Relaxed structures from a DFT study of interstitial He at the inversion domain boundary of the type IDB* on (10-10) in ZnO (P63mc)

They can include metastable forms and reference structures, such as a clean host or a free molecule. Learned potentials proposed many of the starting structures, and made any amorphous part.

A guest at one site (HeO144Zn144), relaxed in r2SCAN:
289
Lattice="9.7068 0 0 0 10.4233 0 0 0 33.7427" pbc="T T T"
O 0.001 3.215 0.873
O 3.236 3.215 0.873
O 6.472 3.215 0.872
Zn 0.001 5.193 0.875
Zn 3.236 5.193 0.875
Zn 6.472 5.193 0.874
O 0.001 8.427 0.873
O 3.236 8.427 0.873
O 6.472 8.427 0.873
Zn 0.001 10.405 0.874
Zn 3.236 10.405 0.874
Zn 6.472 10.405 0.874
O 1.618 0.609 1.806
O 4.854 0.609 1.805
O 8.09 0.609 1.805
Zn 1.618 2.587 1.804
Zn 4.854 2.587 1.803
Zn 8.09 2.587 1.803
O 1.618 5.821 1.807
O 4.854 5.821 1.806
O 8.089 5.821 1.806
Zn 1.618 7.798 1.804
Zn 4.854 7.798 1.804
Zn 8.09 7.798 1.804
O 1.618 3.215 3.672
O 4.853 3.215 3.671
O 8.09 3.215 3.671
Zn 1.618 5.193 3.676
Zn 4.853 5.193 3.675
Zn 8.09 5.193 3.675
O 1.618 8.426 3.673
O 4.853 8.426 3.672
O 8.09 8.426 3.672
Zn 1.618 10.405 3.675
Zn 4.853 10.405 3.674
Zn 8.09 10.405 3.674
O 0 0.608 4.604
O 3.236 0.608 4.604
O 6.472 0.608 4.603
Zn 0 2.583 4.597
Zn 3.236 2.583 4.597
Zn 6.472 2.583 4.595
O 0 5.82 4.606
O 3.236 5.82 4.606
O 6.472 5.82 4.605
Zn 0 7.794 4.598
Zn 3.236 7.794 4.598
Zn 6.472 7.794 4.597
O 0 3.22 6.467
O 3.236 3.22 6.467
O 6.471 3.22 6.465
Zn 0 5.2 6.484
Zn 3.236 5.2 6.484
Zn 6.471 5.2 6.482
O 0 8.43 6.469
O 3.236 8.43 6.469
O 6.471 8.43 6.467
Zn 0 10.411 6.482
Zn 3.236 10.411 6.482
Zn 6.471 10.411 6.479
O 1.618 0.591 7.39
O 4.855 0.591 7.39
O 8.088 0.591 7.39
Zn 1.618 2.619 7.377
Zn 4.855 2.62 7.376
Zn 8.088 2.62 7.376
O 1.618 5.802 7.394
O 4.854 5.802 7.394
O 8.089 5.802 7.394
Zn 1.618 7.831 7.38
Zn 4.854 7.831 7.379
Zn 8.089 7.831 7.379
O 1.618 2.658 9.345
O 4.857 2.658 9.344
O 8.086 2.659 9.344
O 1.618 7.87 9.348
O 4.856 7.87 9.347
O 8.086 7.87 9.347
Zn 1.618 0.629 9.358
Zn 4.858 0.629 9.357
Zn 8.084 0.63 9.357
Zn 1.618 5.842 9.363
Zn 4.856 5.841 9.362
Zn 8.087 5.841 9.362
O 3.239 0.029 10.263
O 6.471 0.03 10.276
O 9.704 0.029 10.263
Zn 3.238 3.261 10.251
Zn 6.471 3.261 10.261
Zn 9.705 3.262 10.251
O 3.237 5.242 10.272
O 6.471 5.242 10.278
O 9.706 5.242 10.272
Zn 3.237 8.472 10.256
Zn 6.471 8.472 10.263
Zn 9.705 8.472 10.256
Zn 3.246 0.669 12.129
Zn 6.471 0.666 12.148
Zn 9.696 0.669 12.13
O 3.24 2.642 12.128
O 6.471 2.641 12.139
O 9.703 2.642 12.128
Zn 3.241 5.876 12.142
Zn 6.471 5.877 12.15
Zn 9.701 5.876 12.142
O 3.242 7.851 12.133
O 6.471 7.853 12.141
O 9.7 7.851 12.133
O 1.618 0.016 13.028
Zn 1.618 3.28 13.049
O 4.852 0.035 13.073
O 8.09 0.035 13.074
Zn 4.852 3.265 13.071
Zn 8.09 3.265 13.071
O 4.853 5.244 13.076
O 8.089 5.244 13.076
O 1.618 5.259 13.066
Zn 1.617 8.457 13.06
Zn 4.853 8.478 13.073
Zn 8.088 8.478 13.073
Zn 1.618 0.634 14.869
Zn 4.85 0.659 14.946
Zn 8.093 0.659 14.946
O 1.618 2.648 14.9
O 4.854 2.639 14.941
O 8.088 2.639 14.941
Zn 1.617 5.873 14.942
Zn 4.852 5.872 14.945
Zn 8.09 5.872 14.946
O 1.617 7.854 14.938
O 4.853 7.851 14.942
O 8.089 7.851 14.942
O 0.003 0.039 15.879
O 3.232 0.038 15.879
O 6.471 0.036 15.881
Zn 3.237 3.266 15.875
Zn 6.471 3.263 15.879
Zn 9.705 3.265 15.874
O 0.002 5.244 15.879
O 3.234 5.244 15.879
O 6.471 5.242 15.877
Zn 0 8.485 15.876
Zn 3.234 8.485 15.876
Zn 6.471 8.479 15.874
He 1.618 1.546 16.809
Zn 6.471 0.666 17.748
Zn 0 5.872 17.748
Zn 3.236 5.872 17.748
Zn 6.471 5.871 17.744
O 6.471 7.848 17.741
O 3.236 7.853 17.746
O 9.705 7.853 17.746
Zn 3.294 0.635 17.782
Zn 9.648 0.635 17.783
O 3.268 2.648 17.765
O 6.471 2.641 17.75
O 9.674 2.648 17.765
O 1.618 0.039 18.679
O 4.881 0.015 18.71
O 8.06 0.015 18.71
Zn 1.618 3.267 18.682
Zn 4.864 3.282 18.694
Zn 8.078 3.282 18.694
O 1.618 5.244 18.681
O 4.856 5.26 18.689
O 8.086 5.26 18.689
Zn 1.617 8.486 18.679
Zn 4.858 8.458 18.687
Zn 8.084 8.458 18.687
Zn 1.618 0.658 20.548
O 1.618 7.851 20.548
Zn 4.859 0.664 20.573
Zn 8.083 0.664 20.573
O 1.618 2.639 20.55
O 4.858 2.641 20.561
O 8.084 2.641 20.56
Zn 1.618 5.873 20.551
Zn 4.854 5.873 20.562
Zn 8.088 5.872 20.562
O 4.854 7.851 20.559
O 8.088 7.851 20.559
O 0.001 0.036 21.487
O 3.234 0.036 21.487
O 6.471 0.034 21.504
Zn 0.001 3.271 21.478
Zn 3.234 3.271 21.478
Zn 6.471 3.274 21.491
O 0.002 5.246 21.486
O 3.233 5.246 21.486
O 6.471 5.248 21.493
Zn 0.002 8.484 21.478
Zn 3.233 8.484 21.478
Zn 6.471 8.483 21.486
O 0.001 2.636 23.349
O 3.235 2.636 23.349
O 0.001 7.848 23.348
O 3.235 7.847 23.348
Zn 0.001 0.655 23.365
Zn 3.234 0.655 23.365
Zn 6.471 0.656 23.379
O 6.471 2.636 23.359
Zn 0.001 5.867 23.363
Zn 3.235 5.867 23.363
Zn 6.471 5.868 23.371
O 6.471 7.847 23.356
O 1.618 0.052 24.276
O 4.85 0.052 24.279
O 8.093 0.052 24.279
Zn 1.618 3.236 24.261
Zn 4.85 3.236 24.264
Zn 8.092 3.236 24.264
O 1.618 5.264 24.275
O 4.851 5.265 24.277
O 8.091 5.265 24.277
Zn 1.618 8.446 24.261
Zn 4.851 8.447 24.263
Zn 8.091 8.447 24.263
Zn 1.618 0.013 26.244
Zn 4.853 0.012 26.247
Zn 8.09 0.012 26.247
O 1.618 3.196 26.229
O 4.853 3.197 26.232
O 8.09 3.197 26.232
Zn 1.618 5.225 26.243
Zn 4.853 5.225 26.245
Zn 8.09 5.225 26.245
O 1.618 8.407 26.229
O 4.853 8.407 26.231
O 8.09 8.407 26.231
Zn 0.001 2.593 27.141
Zn 3.235 2.593 27.141
Zn 6.472 2.593 27.14
Zn 0.001 7.805 27.141
Zn 3.235 7.805 27.141
Zn 6.472 7.805 27.14
O 0.001 0.613 27.157
O 3.235 0.613 27.157
O 6.472 0.613 27.156
O 0.001 5.825 27.156
O 3.235 5.825 27.156
O 6.471 5.825 27.155
O 0.001 3.213 29.018
O 3.236 3.213 29.018
O 6.472 3.213 29.017
Zn 0.001 5.188 29.026
Zn 3.236 5.188 29.026
Zn 6.472 5.188 29.025
O 0.001 8.425 29.018
O 3.236 8.425 29.018
O 6.472 8.425 29.018
Zn 0.001 10.399 29.026
Zn 3.236 10.399 29.026
Zn 6.472 10.4 29.026
Zn 1.618 2.587 29.948
Zn 4.854 2.587 29.947
Zn 8.089 2.587 29.947
Zn 1.618 7.799 29.948
Zn 4.854 7.799 29.947
Zn 8.089 7.799 29.947
O 1.618 0.609 29.951
O 4.854 0.609 29.951
O 8.089 0.609 29.95
O 1.618 5.82 29.951
O 4.854 5.82 29.95
O 8.089 5.82 29.95
O 1.618 3.215 31.817
O 4.854 3.215 31.816
O 8.09 3.215 31.816
Zn 1.618 5.192 31.819
Zn 4.854 5.192 31.819
Zn 8.09 5.192 31.818
O 1.618 8.426 31.817
O 4.854 8.426 31.816
O 8.09 8.426 31.816
Zn 1.618 10.404 31.819
Zn 4.854 10.404 31.819
Zn 8.09 10.404 31.818
O 0 0.609 32.75
O 3.236 0.609 32.75
O 6.472 0.609 32.749
Zn 0 2.587 32.748
Zn 3.236 2.587 32.748
Zn 6.472 2.587 32.748
O 0 5.821 32.75
O 3.236 5.821 32.75
O 6.472 5.821 32.75
Zn 0 7.799 32.748
Zn 3.236 7.799 32.748
Zn 6.472 7.799 32.748
